Relaxed structures: amorphous Si65Ba35 oxynitride with 33% N

A learned potential made each cell by melting and quenching, and DFT then relaxed it at 0 K.

A cell of the glass, with its volume free (Ba15N20O41Si28), relaxed in r2SCAN+rVV10:
104
Lattice="11.6453 0 0 0 11.6453 0 0 0 11.6453" pbc="T T T"
O 4.037 1.415 0.021
Ba 8.828 1.933 0.097
O 2.082 3.149 0.066
N 11.483 1.711 0.198
Si 0.436 3.251 0.22
Si 6.261 6.526 0.314
N 7.821 7.203 0.339
Si 1.804 9.566 0.393
N 0.173 8.959 0.573
Si 0.759 0.449 0.883
O 9.2 4.841 0.876
Si 3.108 2.212 1.066
Si 7.922 10.645 1.197
N 9.268 9.549 1.387
O 0.028 4.184 1.495
O 5.648 6.063 1.694
O 6.859 9.409 1.745
O 1.996 1.189 1.784
Si 8.125 8.286 1.773
O 2.46 9.388 1.87
Si 10.899 9.584 1.908
N 3.93 3.306 2.011
O 11.447 11.198 1.979
O 7.918 0.345 2.075
Ba 1.179 6.71 2.09
Ba 4.66 11.36 2.139
Si 10.216 4.567 2.247
O 9.529 3.255 2.889
Ba 6.741 4.138 3.249
N 10.591 5.89 3.17
N 8.318 7.497 3.201
N 11.13 8.634 3.261
Si 3.47 3.484 3.63
Si 9.958 7.411 3.75
O 2.051 4.497 3.85
Ba 10.33 0.939 4.03
O 2.906 7.057 4.136
Ba 5.675 7.729 4.127
O 4.928 10.272 4.348
N 3.493 2.006 4.437
Ba 1.93 9.463 4.394
N 4.452 4.704 4.482
Si 3.009 5.572 4.784
O 1.217 0.252 4.926
Si 2.546 1.047 5.392
N 10.025 7.406 5.463
Ba 11.374 5.016 5.593
O 7.047 3.616 5.884
Si 4.884 10.678 5.912
O 11.082 2.489 6.112
O 7.414 6.323 6.144
O 3.54 11.605 6.215
Si 8.651 7.478 6.326
N 2.402 5.479 6.38
O 7.66 8.816 6.405
O 4.349 9.149 6.442
O 9.029 11.15 6.425
O 2.105 2.007 6.713
Ba 4.522 3.306 6.73
N 6.222 11.228 6.748
Si 7.548 4.797 6.837
Si 7.669 10.417 6.929
Si 0.555 2.176 7.21
N 9.106 4.582 7.396
Ba 8.864 1.887 7.661
Si 2.729 6.411 7.671
O 4.343 6.891 7.817
Ba 11.055 10.153 7.764
O 9.104 7.262 7.949
Si 3.918 8.558 7.875
N 2.234 8.153 7.956
O 0.181 0.903 8.097
O 0.841 3.497 8.242
O 6.532 4.897 8.189
Si 9.553 5.746 8.468
O 11.166 5.769 8.533
O 7.852 10.142 8.613
Ba 6.762 7.618 8.975
Si 0.662 4.82 9.165
N 1.993 5.944 9.242
N 4.634 9.287 9.163
O 9.566 0.244 9.519
O 4.653 3.653 9.524
Si 6.212 4.059 9.61
Si 1.733 7.714 9.553
Ba 2.199 1.181 9.69
O 0.184 8.181 9.657
O 7.208 2.81 9.784
Ba 5.597 0.166 9.85
O 8.872 5.624 9.964
Si 8.703 10.633 9.98
O 9.696 9.306 10.209
O 0.131 4.279 10.6
O 6.316 5.241 10.847
Si 4.256 8.873 10.759
N 2.573 8.352 10.92
Si 10.858 8.448 10.957
O 5.181 7.515 11.171
N 7.656 11.004 11.216
N 1.536 11.099 11.405
Ba 3.68 5.103 11.453
Si 9.065 6.113 11.513
O 10.429 6.969 11.499
O 4.579 10.136 11.64

A cell of the glass, with its volume free (Ba15N20O41Si28), relaxed in r2SCAN+rVV10:
104
Lattice="11.852 0 0 0 11.852 0 0 0 11.852" pbc="T T T"
O 3.747 2.406 0.098
O 6.931 7.29 0.101
O 5.972 3.853 0.23
O 6.176 1.236 0.298
Si 2.92 7.616 0.362
O 2.451 9.12 0.375
Ba 8.425 3.151 0.521
N 10.888 4.548 0.477
Ba 4.168 11.371 0.677
N 0.988 2.343 0.801
Si 8.309 7.859 0.849
O 5.998 9.634 0.768
Si 0.537 3.984 0.864
O 4.499 7.466 0.912
O 9.089 6.413 1.025
Ba 8.056 11.185 0.975
Si 1.08 0.751 1.329
O 2.175 6.793 1.6
Si 10.314 5.53 1.682
Ba 4.319 4.818 1.764
N 11.698 11.59 1.815
O 11.393 6.764 2.136
O 8.123 8.565 2.292
O 2.344 0.849 2.44
O 1.091 4.611 2.372
Si 1.016 6.249 2.592
N 8.881 1.911 2.996
N 9.838 4.792 3.082
Ba 5.596 8.517 3.309
O 4.169 10.948 3.345
Si 0 10.977 3.34
O 6.832 6.051 3.415
Si 2.844 11.779 3.731
Si 9.279 3.428 3.81
O 11.177 9.481 3.753
O 1.522 10.834 3.964
N 5.312 3.715 4.076
Ba 6.014 1.246 4.163
O 1.222 6.643 4.151
Ba 9.185 7.141 4.173
Si 9.627 1.151 4.361
Si 6.635 4.786 4.38
O 3.437 5.441 4.486
N 10.833 11.781 4.519
O 7.998 3.965 4.754
O 10.333 2.615 4.877
O 3.419 8.031 4.944
O 3.147 0.844 5.024
Ba 1.313 2.843 5.01
Si 2.58 6.704 5.094
O 6.489 10.329 5.148
Si 10.599 10.167 5.166
O 9.027 9.715 5.314
N 8.372 0.57 5.369
Si 4.528 4.516 5.37
O 5.937 5.373 5.816
Si 7.875 10.809 5.798
Ba 4.03 10.073 6.216
O 11.417 9.856 6.472
O 2.145 6.26 6.629
N 3.738 3.989 6.741
O 6.428 1.772 6.824
Si 7.926 1.161 7.008
O 1.272 2.182 7.355
N 7.964 11.262 7.451
Si 2.992 5.183 7.662
N 9.021 2.076 7.816
O 9.615 4.839 7.87
Ba 10.862 0.129 8.032
Ba 4.124 1.405 7.987
Ba 6.721 4.103 8.192
Ba 0.633 8.412 8.216
N 5.538 10.559 8.444
O 4.078 6.179 8.463
N 3.209 8.834 8.506
Si 9.716 3.392 8.595
Si 1.081 2.957 8.748
Si 7.154 10.433 8.712
N 1.886 4.564 8.839
O 7.836 8.885 8.947
O 11.316 3.04 9.054
Si 3.779 7.52 9.432
O 10.407 9.528 9.432
Si 4.256 9.946 9.364
O 0.762 11.11 9.56
O 5.402 2.551 9.819
N 1.876 1.903 9.942
N 3.484 11.349 9.932
O 8.867 3.652 9.991
Ba 9.725 6.122 10.106
O 0.317 6.483 10.121
Si 8.937 9.46 10.069
O 8.064 10.936 10.117
Si 1.96 0.109 10.184
Si 1.633 5.563 10.293
N 4.911 8.522 10.322
N 2.855 6.754 10.703
Si 5.396 2.489 11.419
Si 2.21 2.709 11.422
N 1.753 4.371 11.527
N 9.101 8.873 11.627
Ba 0.022 9.572 11.737
O 1.715 0.034 11.844
Si 5.642 8.28 11.815

A cell of the glass, with its volume free (Ba15N20O39Si27), relaxed in r2SCAN+rVV10:
101
Lattice="11.6781 0 0 0 11.6781 0 0 0 11.6781" pbc="T T T"
O 1.372 4.13 0.127
Si 8.773 8.101 0.135
Ba 7.08 5.039 0.576
Ba 11.252 5.972 0.587
O 0.691 8.852 0.721
O 7.298 8.242 0.805
O 5.048 6.822 0.862
O 9.932 8.411 1.249
N 11.298 2.316 1.285
Si 1.228 3.008 1.299
O 5.135 9.418 1.32
N 10.855 11.096 1.337
N 2.525 1.888 1.379
O 9.364 4.384 1.536
Ba 2.833 10.754 1.522
Si 5.819 8.004 1.686
Si 11.138 9.491 1.678
Si 10.949 0.812 2.198
Si 10.054 3.141 2.211
Ba 7.042 11.096 2.175
O 6.781 3.771 2.75
N 9.433 1.616 2.852
Si 2.85 2.484 2.937
N 1.564 3.649 2.926
O 5.44 1.318 3.154
O 4.16 3.489 3.272
N 0.463 6.121 3.344
N 6.106 7.519 3.277
N 0.035 9.099 3.263
Si 5.694 2.916 3.495
O 8.632 9.774 3.459
O 4.37 10.577 3.733
N 0.022 0.972 3.789
N 10.634 3.656 3.855
Si 0.479 4.528 3.89
Ba 3.648 6.071 3.889
Si 11.524 7.505 3.987
N 2.901 1.17 4.09
Si 4.502 0.397 4.257
Si 10.386 1.967 4.289
O 9.89 7.418 4.338
Ba 8.233 5.088 4.493
Si 9.053 8.869 4.685
Si 1.384 0.74 4.818
Si 6.308 7.973 4.866
Si 0.124 9.721 4.925
O 6.07 3.051 5.086
O 1.076 4.502 5.44
O 0.571 8.123 5.404
O 10.238 9.792 5.512
N 1.201 10.868 5.482
N 7.725 8.378 5.644
N 5.3 0.47 5.732
O 9.843 1.777 5.8
N 4.986 7.603 5.781
O 1.181 1.864 6.062
Si 5.527 2.021 6.285
Ba 3.62 9.905 6.374
O 4.185 5.321 6.647
Si 1.072 3.398 6.672
O 4.133 2.681 6.782
N 8.564 4.067 7.023
Ba 7.849 11.29 6.952
Si 9.754 2.847 7.121
Si 4.464 6.888 7.232
O 11.253 3.441 7.312
O 6.656 2.092 7.441
Si 3.675 4.035 7.523
O 3.025 7.49 7.665
Ba 0.654 6.664 7.755
N 2.054 3.946 7.887
Ba 0.287 0.086 8.034
Si 7.797 3.026 8.239
N 9.151 1.928 8.42
Ba 7.996 6.337 8.416
O 2.756 11.028 8.378
O 5.464 6.947 8.519
O 10.035 7.858 8.464
O 9.736 10.602 8.624
O 4.46 4.153 8.945
O 6.2 11.031 8.966
Si 10.072 9.194 9.327
N 7.171 3.836 9.578
O 5.25 1.835 9.721
Si 5.597 3.432 9.932
O 11.61 9.412 9.907
Si 2.724 10.826 9.971
Si 5.687 0.322 10.152
Ba 5.423 8.923 10.326
Ba 2.69 2.323 10.353
O 1.019 7.07 10.429
O 1.537 0.125 10.502
O 8.964 9.22 10.612
N 2.67 9.258 10.602
Ba 9.25 0.547 10.726
Ba 3.379 5.951 10.748
O 4.19 11.408 10.654
Si 1.123 8.654 10.792
O 8.932 6.651 11.16
O 4.995 3.903 11.344
O 6.758 0.3 11.361

A cell of the glass, with its volume free (Ba15N20O41Si28), relaxed in r2SCAN+rVV10:
104
Lattice="11.6936 0 0 0 11.6936 0 0 0 11.6936" pbc="T T T"
Si 7.108 9.48 0.01
N 4.474 2.299 0.132
O 8.937 6.823 0.081
N 8.771 9.551 0.05
Si 3.35 9.734 0.147
O 3.541 11.357 0.054
O 1.807 1.636 0.299
O 1.788 9.493 0.306
Si 0.19 9.92 0.374
Si 3.391 1.195 0.667
O 7.082 5.153 0.723
N 11.154 8.311 0.708
Ba 2.537 4.778 0.797
Si 7.437 6.681 0.783
O 11.466 5.503 1.24
N 4.166 8.568 1.17
N 6.375 10.343 1.256
Si 0.161 7.008 1.476
O 11.627 10.889 1.639
Si 5.182 9.593 2.123
Ba 6.214 3.248 2.167
O 3.27 1.128 2.305
O 7.552 7.262 2.29
O 1.352 7.279 2.475
Ba 11.666 1.687 2.582
O 8.877 1.884 2.702
O 3.948 10.398 2.848
O 3.594 4.441 3.04
Ba 8.151 11.152 3.035
Si 3.946 0.226 3.529
O 5.819 8.869 3.487
Si 6.966 7.68 3.716
O 8.297 4.304 3.767
N 5.573 0.59 3.855
Ba 1.037 9.862 3.915
Ba 3.461 6.992 4.019
Si 8.776 2.792 4.071
O 8.235 8.49 4.389
Si 3.387 3.76 4.503
O 6.162 6.607 4.557
N 2.099 2.704 4.778
O 7.409 2.211 4.933
O 4.946 3.117 4.882
N 2.956 11.665 4.868
N 10.155 2.66 5.017
N 0.255 0.516 5.065
Si 5.856 1.682 5.111
Si 1.825 1.123 5.366
Ba 0.263 4.77 5.646
O 3.204 4.994 5.59
Si 10.616 1.245 5.818
O 10.482 8.723 5.822
N 1.562 7.992 5.865
Si 8.862 8.408 5.918
Ba 5.172 10.198 5.927
O 9.411 0.109 6.029
Ba 7.185 4.84 5.958
N 5.477 1.163 6.647
O 8.447 7.034 6.59
O 8.089 9.687 6.634
Si 0.14 8.178 6.691
O 1.884 1.232 7.134
Si 8.71 11.069 7.33
O 10.982 1.659 7.404
O 11.2 6.825 7.421
Ba 3.859 3.165 7.477
Si 0.728 2.114 7.965
N 1.08 3.73 7.988
O 0.337 9.214 8.033
Si 6.05 0.688 8.138
Ba 2.972 7.2 8.096
O 5.444 8.612 8.133
N 7.631 0.24 8.217
O 5.042 5.648 8.378
O 9.831 10.516 8.406
O 4.912 11.102 8.538
Ba 7.522 6.996 8.964
Ba 2.131 10.947 8.987
Si 10.952 6.51 9.068
Si 10.881 9.549 9.219
O 5.547 1.728 9.297
O 9.771 5.421 9.255
Si 5.316 9.699 9.308
Si 1.343 4.589 9.416
O 0.88 1.434 9.487
O 3.032 4.475 9.643
N 0.833 6.154 9.609
N 10.231 8.027 9.719
Si 4.566 5.176 9.862
O 5.661 4.05 10.221
O 6.651 10.022 10.181
N 4.086 9.095 10.386
N 11.513 10.42 10.495
Ba 8.952 0.346 10.599
O 0.809 3.697 10.733
Si 5.759 2.492 10.75
Si 0.619 2.092 10.968
N 4.199 6.273 11.053
O 7.228 2.256 11.369
Si 4.783 7.744 11.446
Si 9.735 8.23 11.407
Ba 9.445 4.18 11.549
O 10.883 1.886 11.618
N 6.498 7.813 11.562

A cell of the glass, with its volume free (Ba15N20O41Si28), relaxed in r2SCAN+rVV10:
104
Lattice="11.757 0 0 0 11.757 0 0 0 11.757" pbc="T T T"
Ba 11.082 6.367 0.108
O 3.098 6.616 0.084
O 7.858 9.318 0.139
Si 8.164 10.974 0.164
O 9.791 11.006 0.195
Si 5.082 4.168 0.577
Si 6.501 8.494 0.614
O 4.566 2.545 0.844
O 6.809 6.94 1.025
O 6.613 4.267 1.175
O 2.51 9.736 1.274
O 7.486 0.033 1.362
Ba 9.229 2.851 1.366
Si 3.014 3.161 1.369
O 8.929 5.478 1.666
Si 3.042 6.199 1.683
N 3.875 4.669 1.753
Si 7.357 5.637 1.836
Ba 4.748 11.546 1.785
O 11.472 1.349 1.864
O 5.91 9.246 1.879
Ba 11.556 10.641 1.958
O 1.489 5.806 2.104
N 2.276 2.249 2.487
N 11.467 3.929 2.504
N 3.494 7.456 2.643
Si 0.599 2.475 2.657
Si 2.679 8.896 2.728
O 1.059 8.594 2.983
Si 0.358 5.283 3.181
O 11.147 6.688 3.27
O 6.854 5.588 3.397
Ba 8.273 10.83 3.724
O 8.32 2.306 3.826
Ba 5.731 3.136 3.921
N 3.177 10.031 3.865
Ba 5.551 7.878 4.016
Si 11.707 8.075 4.034
O 5.831 10.788 4.233
O 0.468 2.202 4.321
N 10.679 9.35 4.491
Ba 9.046 5.918 4.84
Si 4.348 10.697 4.825
N 0.595 4.965 4.913
O 7.793 8.417 5.067
O 3.924 0.501 5.201
Si 9.179 2.014 5.165
Si 0.023 3.389 5.32
N 10.206 0.687 5.49
O 10.114 3.401 5.495
Ba 1.046 0.011 5.571
N 0.381 7.664 5.64
Si 10.963 8.894 6.172
Si 0.462 6.083 6.266
O 4.448 9.783 6.265
N 8.082 1.577 6.443
Si 8.161 9.012 6.501
O 8.61 10.581 6.456
N 5.398 2.54 6.607
Si 4.309 1.197 6.672
O 0.651 2.898 6.752
Si 9.256 0.298 6.863
O 1.879 6.186 7.108
N 9.576 8.191 7.059
N 10.941 5.727 7.244
O 11.738 9.88 7.206
Si 6.623 1.557 7.275
N 5.613 0.122 7.37
O 6.81 9.162 7.443
N 2.832 1.249 7.459
Si 5.533 10.19 7.478
O 2.965 3.95 7.666
O 8.329 5.773 7.659
Si 1.945 2.636 7.794
Ba 2.401 8.657 7.836
Si 9.698 6.635 7.957
Si 2.652 5.421 8.322
N 9.555 0.457 8.52
Ba 10.214 3.477 8.489
Ba 6.071 4.846 8.467
O 4.72 9.683 8.789
O 7.082 1.863 8.857
N 3.905 6.431 8.862
N 1.235 2.575 9.301
O 9.94 6.982 9.527
Si 8.357 1.034 9.604
Ba 10.12 9.57 9.609
N 1.964 5.229 9.892
Ba 3.731 1.305 10.139
Si 4.584 9.557 10.42
O 7.726 11.491 10.406
Si 1.225 3.808 10.453
Si 3.565 5.821 10.473
O 2.995 9.09 10.468
O 9.016 2.114 10.598
N 4.809 4.691 10.795
Ba 11.506 1.086 10.924
O 11.448 3.992 10.946
O 5.54 8.4 11.036
O 4.799 10.966 11.107
O 1.796 11.364 11.127
O 0.453 9.056 11.397
Si 1.892 9.791 11.481
O 2.161 3.232 11.711

A cell of the glass, with its volume free (Ba15N20O41Si28), relaxed in r2SCAN+rVV10:
104
Lattice="11.7208 0 0 0 11.7208 0 0 0 11.7208" pbc="T T T"
O 1.54 1.15 0.025
O 7.369 6.401 0.01
Si 5.225 2.471 0.131
O 1.852 3.763 0.31
O 9.618 5.043 0.282
O 4.034 1.349 0.413
O 4.511 3.98 0.42
Si 7.075 7.997 0.45
N 8.49 9.099 0.397
N 11.126 7.896 0.775
N 6.561 2.417 1.117
Ba 4.854 10.292 1.102
O 11.421 2.627 1.254
O 8.158 0.071 1.377
Si 8.618 10.257 1.723
N 6.624 7.801 2.039
Si 7.284 1.326 2.15
Ba 1.9 6.976 2.184
O 10.202 10.121 2.171
Ba 6.019 5.202 2.3
Si 10.693 8.48 2.31
Ba 2.306 2.55 2.917
Ba 9.996 4.334 2.885
O 9.335 7.67 2.89
O 2.961 9.211 2.932
O 8.454 2.109 2.962
N 6.149 0.452 3.166
O 3.638 4.85 3.176
O 0.635 4.885 3.286
Si 7.77 8.075 3.258
N 7.842 9.9 3.284
O 0.091 8.371 3.436
Si 6.51 10.672 4.082
Si 3.783 8.797 4.203
Ba 9.897 0.44 4.285
N 4.417 7.159 4.342
N 5.371 9.438 4.276
Si 3.796 5.589 4.615
Si 5.654 1.22 4.662
N 7.337 7.256 4.697
N 4.126 1.902 4.852
Si 0.84 5.071 4.867
Si 5.837 7.89 5.027
O 0.71 0.96 5.131
O 2.229 5.96 5.107
O 10.492 2.748 5.26
O 1.319 3.557 5.434
N 6.39 11.556 5.561
N 4.705 4.723 5.745
O 3.031 8.97 5.729
Si 0.224 2.346 5.797
N 11.359 5.765 5.763
N 6.439 2.376 5.869
Ba 0.238 8.47 5.934
Si 4.794 3.058 5.96
Ba 7.608 5.189 6.619
O 5.458 8.147 6.627
Si 6.784 0.938 6.794
Ba 2.394 0.053 7.112
O 8.386 0.654 7.085
Si 3.904 8.499 7.123
Si 11.16 5.871 7.409
O 0.441 2.168 7.461
O 4.242 2.819 7.539
Ba 2.474 4.886 7.662
O 9.624 6.346 7.659
O 3.408 7.239 7.982
N 9.496 9.08 8.071
O 3.883 9.789 8.077
O 0.492 9.961 8.144
N 5.882 0.818 8.235
O 11.354 4.471 8.239
O 0.454 6.842 8.217
O 7.415 7.248 8.439
Si 9.193 0.925 8.463
O 9.749 2.435 8.458
Si 9.002 7.571 8.601
Si 11.312 2.905 8.677
O 10.363 11.612 8.721
Ba 6.502 9.667 8.796
Si 10.706 9.987 8.786
Si 4.55 1.904 8.883
N 3.174 1.175 9.442
O 8.145 0.862 9.709
O 3.405 4.323 9.839
Ba 5.551 6.031 9.777
Si 6.502 0.868 9.868
O 8.048 4.743 9.851
Ba 2.051 8.817 9.883
N 5.666 2.36 10.183
N 11.688 2.877 10.264
N 9.48 7.19 10.263
O 10.809 9.577 10.401
Ba 0.128 5.693 10.759
O 6.127 11.368 10.787
Si 8.657 5.77 10.912
Si 2.932 0.632 11.014
O 5.9 8.401 11.121
O 2.974 10.757 11.227
Si 3.141 4.569 11.386
Si 10.004 8.474 11.355
Ba 9.136 2.573 11.463
O 2.899 6.15 11.634
Si 0.704 2.539 11.709
